Relaxed surfaces of Sc2Zr3Si3 (P63/mcm)

Miller indices refer to the conventional cell with roughly a = 7.9 Å, c = 5.5 Å. A slab's termination, or an adsorbate's site, needn't be the most stable one. Unless it was free, the lattice is the bulk crystal's, which may come from another functional.

A (0001) slab (16 Sc, 24 Si and 24 Zr atoms), relaxed in r2SCAN:
64
Lattice="7.926 0 0 0 13.7281 0 0 0 26.2374" pbc="T T F"
Sc 3.881 2.363 7.459
Sc 7.844 4.501 7.459
Si 6.314 2.701 8.784
Si 2.351 4.163 8.784
Si 3.089 0.093 8.855
Si 7.052 6.771 8.855
Zr 4.975 8.595 9.034
Si 2.461 9.507 8.957
Si 6.424 11.085 8.957
Zr 1.012 11.998 9.034
Zr 5.956 0.011 9.117
Zr 0.951 1.754 9.095
Zr 4.914 5.11 9.095
Zr 1.993 6.854 9.117
Sc 0.011 9.109 10.097
Sc 3.974 11.483 10.097
Sc 3.953 2.321 10.311
Sc 7.916 4.543 10.311
Si 5.528 9.568 11.645
Si 1.565 11.024 11.645
Si 4.829 0.008 11.732
Si 0.866 6.856 11.732
Zr 5.953 6.878 11.727
Zr 2.998 8.558 11.732
Zr 6.961 12.034 11.732
Zr 1.99 13.714 11.727
Zr 6.914 1.729 11.783
Si 1.53 2.662 11.763
Si 5.493 4.202 11.763
Zr 2.951 5.135 11.783
Sc 0.005 9.157 13.059
Sc 3.968 11.435 13.059
Sc 3.958 2.293 13.179
Sc 7.921 4.571 13.179
Zr 5.936 0.014 14.51
Zr 0.965 1.694 14.506
Zr 4.928 5.17 14.506
Zr 1.973 6.85 14.51
Si 7.059 6.872 14.505
Zr 4.975 8.593 14.454
Si 2.433 9.526 14.475
Si 6.396 11.066 14.475
Zr 1.012 11.999 14.454
Si 3.097 13.72 14.505
Si 6.361 2.704 14.592
Si 2.398 4.16 14.592
Sc 0.01 9.185 15.926
Sc 3.973 11.407 15.926
Sc 3.952 2.245 16.14
Sc 7.915 4.619 16.14
Zr 5.933 6.875 17.12
Zr 3.012 8.618 17.143
Zr 6.975 11.974 17.143
Zr 1.97 13.718 17.12
Zr 6.913 1.73 17.203
Zr 2.951 5.134 17.203
Si 1.502 2.643 17.28
Si 5.465 4.221 17.28
Si 0.874 6.957 17.383
Si 4.837 13.635 17.383
Si 5.575 9.565 17.453
Si 1.612 11.027 17.453
Sc 0.082 9.227 18.779
Sc 4.045 11.365 18.779

A (0001) slab (8 Sc, 12 Si and 12 Zr atoms), relaxed in r2SCAN with the first 16 atoms held:
32
Lattice="7.926 0 0 -3.963 6.8641 0 0 0 24.8327" pbc="T T F"
Sc 3.963 2.288 10.309
Sc 0 4.576 10.309
Zr 1.983 0 11.714
Si 4.839 0 11.714
Zr -0.991 1.717 11.714
Si 1.544 2.674 11.714
Si -2.419 4.19 11.714
Zr 2.972 5.147 11.714
Sc 3.963 2.288 13.119
Sc 0 4.576 13.119
Si 3.087 0 14.523
Zr 5.943 0 14.523
Zr 0.991 1.717 14.523
Si -1.544 2.674 14.523
Si 2.419 4.19 14.523
Zr -2.972 5.147 14.523
Sc 3.963 2.288 7.444
Sc 0 4.576 7.444
Si 3.142 0 8.778
Si -1.571 2.721 8.778
Si 2.392 4.143 8.778
Zr 5.938 0 9.074
Zr 0.994 1.721 9.074
Zr -2.969 5.143 9.074
Sc 3.963 2.288 16.079
Sc 0 4.576 16.079
Zr 2.043 0 17.186
Zr -1.022 1.769 17.186
Zr 2.941 5.095 17.186
Si 4.894 0 17.279
Si 1.516 2.625 17.279
Si -2.447 4.239 17.279

A (10-12) slab (16 Sc, 24 Si and 24 Zr atoms), relaxed in r2SCAN:
64
Lattice="7.926 0 0 0 14.8335 0 0 0 24.8255" pbc="T T F"
Si 1.44 0.79 7.644
Si 2.523 8.207 7.644
Sc 0.009 3.022 7.951
Sc 3.954 10.439 7.951
Zr 4.901 7.288 8.151
Zr 6.988 14.705 8.151
Si 7.097 5.747 8.516
Si 4.792 13.164 8.516
Sc 3.945 1.001 8.717
Zr 1.987 5.877 8.727
Sc 0.018 8.418 8.717
Zr 1.976 13.294 8.727
Zr 4.96 4.277 9.362
Zr 6.929 11.694 9.362
Si 2.414 3.29 9.459
Si 1.549 10.707 9.459
Si 6.347 1.92 9.967
Si 5.542 9.337 9.967
Zr 0.962 1.047 10.51
Zr 3.001 8.464 10.51
Sc 0.019 4.195 10.65
Sc 3.944 11.612 10.65
Si 0.866 6.884 11.114
Zr 5.968 6.904 11.141
Si 3.097 14.3 11.114
Zr 5.921 14.321 11.141
Sc 3.973 2.115 11.489
Sc 7.916 9.531 11.489
Zr 2.964 5.313 11.825
Zr 0.999 12.73 11.825
Si 5.515 4.425 12.161
Si 6.374 11.842 12.161
Si 1.552 2.992 12.665
Si 2.411 10.408 12.665
Zr 6.927 2.104 13.001
Zr 4.962 9.521 13.001
Sc 0.01 5.302 13.337
Sc 3.953 12.719 13.337
Zr 2.005 0.513 13.685
Si 4.829 0.533 13.712
Zr 1.958 7.93 13.685
Si 7.06 7.95 13.712
Sc 3.982 3.221 14.175
Sc 7.907 10.638 14.175
Zr 4.925 6.369 14.316
Zr 6.964 13.786 14.316
Si 2.384 5.497 14.859
Si 1.579 12.914 14.859
Si 6.377 4.127 15.367
Si 5.512 11.544 15.367
Zr 0.997 3.14 15.463
Zr 2.966 10.556 15.463
Zr 5.95 1.54 16.099
Sc 7.908 6.416 16.108
Zr 5.939 8.957 16.099
Sc 3.981 13.832 16.108
Si 3.134 1.669 16.31
Si 0.829 9.086 16.31
Zr 0.938 0.128 16.674
Zr 3.025 7.545 16.674
Sc 3.972 4.395 16.874
Sc 7.917 11.811 16.874
Si 5.403 6.627 17.182
Si 6.486 14.043 17.182

A (11-22) slab (20 Sc, 30 Si and 30 Zr atoms), relaxed in r2SCAN:
80
Lattice="9.7155 0 0 0 13.7281 0 0 0 25.4465" pbc="T T F"
Si 0.112 0 7.675
Zr 5.012 1.669 7.837
Zr 5.012 12.059 7.837
Sc 1.498 2.306 7.932
Sc 1.498 11.422 7.932
Si 9.173 4.182 7.985
Sc 6.396 4.573 8.022
Sc 6.396 9.155 8.022
Si 9.173 9.546 7.985
Si 3.716 4.111 8.379
Zr 9.02 6.864 8.363
Si 3.716 9.618 8.379
Zr 3.931 6.864 8.464
Si 3.059 0 8.68
Zr 8.099 1.723 8.763
Zr 8.099 12.005 8.763
Si 6.535 6.864 9.637
Zr 1.603 5.116 9.845
Zr 1.603 8.612 9.845
Si 6.02 2.697 10.186
Si 6.02 11.031 10.186
Zr 0.787 0 10.425
Sc 3.197 2.248 10.385
Sc 3.197 11.481 10.385
Zr 5.686 0 10.462
Sc 8.035 4.624 10.467
Sc 8.035 9.104 10.467
Si 0.421 2.69 10.641
Si 0.421 11.038 10.641
Zr 4.871 5.149 11.011
Zr 4.871 8.579 11.011
Si 9.654 6.864 11.112
Si 3.331 0 12.072
Zr 8.099 1.712 12.159
Zr 8.099 12.016 12.159
Si 2.782 4.18 12.435
Si 2.782 9.549 12.435
Sc 4.858 2.312 12.723
Sc 0 4.546 12.723
Zr 2.443 6.864 12.678
Sc 0 9.182 12.723
Sc 4.858 11.416 12.723
Zr 7.272 6.864 12.768
Si 6.934 4.18 13.012
Si 6.934 9.549 13.012
Zr 1.617 1.712 13.288
Zr 1.617 12.016 13.288
Si 6.384 0 13.374
Si 0.062 6.864 14.334
Zr 4.844 5.149 14.436
Zr 4.844 8.579 14.436
Si 9.294 2.69 14.805
Si 9.294 11.038 14.805
Zr 4.029 0 14.984
Zr 8.929 0 15.022
Sc 1.681 4.624 14.979
Sc 1.681 9.104 14.979
Sc 6.519 2.248 15.061
Sc 6.519 11.481 15.061
Si 3.696 2.697 15.26
Si 3.696 11.031 15.26
Zr 8.112 5.116 15.602
Zr 8.112 8.612 15.602
Si 3.181 6.864 15.81
Zr 1.617 1.723 16.684
Zr 1.617 12.005 16.684
Si 6.656 0 16.766
Zr 5.785 6.864 16.983
Si 6 4.111 17.067
Zr 0.696 6.864 17.084
Si 6 9.618 17.067
Sc 3.32 4.573 17.425
Sc 3.32 9.155 17.425
Sc 8.217 2.306 17.515
Si 0.543 4.182 17.462
Si 0.543 9.546 17.462
Sc 8.217 11.422 17.515
Zr 4.704 1.669 17.61
Zr 4.704 12.059 17.61
Si 9.604 0 17.771

A (10-11) slab (12 Sc, 18 Si and 18 Zr atoms), relaxed in r2SCAN:
48
Lattice="7.926 0 0 3.963 8.8705 0 0 0 28.0421" pbc="T T F"
Zr 3.096 1.476 7.765
Sc 7.897 7.031 8.114
Si 5.485 0.521 8.261
Zr 2.09 4.426 8.748
Si 7.269 4.488 8.732
Sc 7.923 1.737 8.754
Si 5.577 8.393 9.049
Zr 4.955 3.159 9.683
Zr 10.911 7.521 9.717
Si 2.42 2.302 10.311
Sc 7.922 8.776 10.46
Si 8.757 6.109 10.649
Zr 5.924 6.22 10.715
Si 6.361 1.149 11.139
Sc 7.931 3.45 11.162
Zr 0.97 0.436 11.845
Zr 2.967 4.881 11.839
Si 5.502 4.151 12.46
Sc 3.989 1.77 12.578
Zr 9.92 7.99 12.921
Si 7.033 7.99 12.962
Sc 7.928 5.341 13.258
Si 1.559 2.962 13.437
Zr 6.948 2.218 14.022
Zr 4.941 6.653 14.02
Si 10.33 5.909 14.605
Sc 3.961 3.53 14.784
Zr 1.969 0.881 15.121
Si 4.856 0.88 15.08
Sc 7.9 7.1 15.464
Si 6.387 4.72 15.582
Zr 8.922 3.99 16.203
Zr 10.919 8.435 16.197
Sc 3.958 5.421 16.88
Si 5.527 7.722 16.903
Zr 5.965 2.651 17.327
Si 3.132 2.761 17.393
Sc 3.967 0.095 17.582
Si 9.469 6.568 17.731
Zr 0.978 1.35 18.325
Zr 6.933 5.712 18.359
Si 6.312 0.477 18.993
Si 4.619 4.382 19.31
Zr 9.799 4.444 19.294
Sc 3.966 7.134 19.288
Si 6.404 8.349 19.781
Sc 3.992 1.839 19.928
Zr 8.793 7.395 20.277
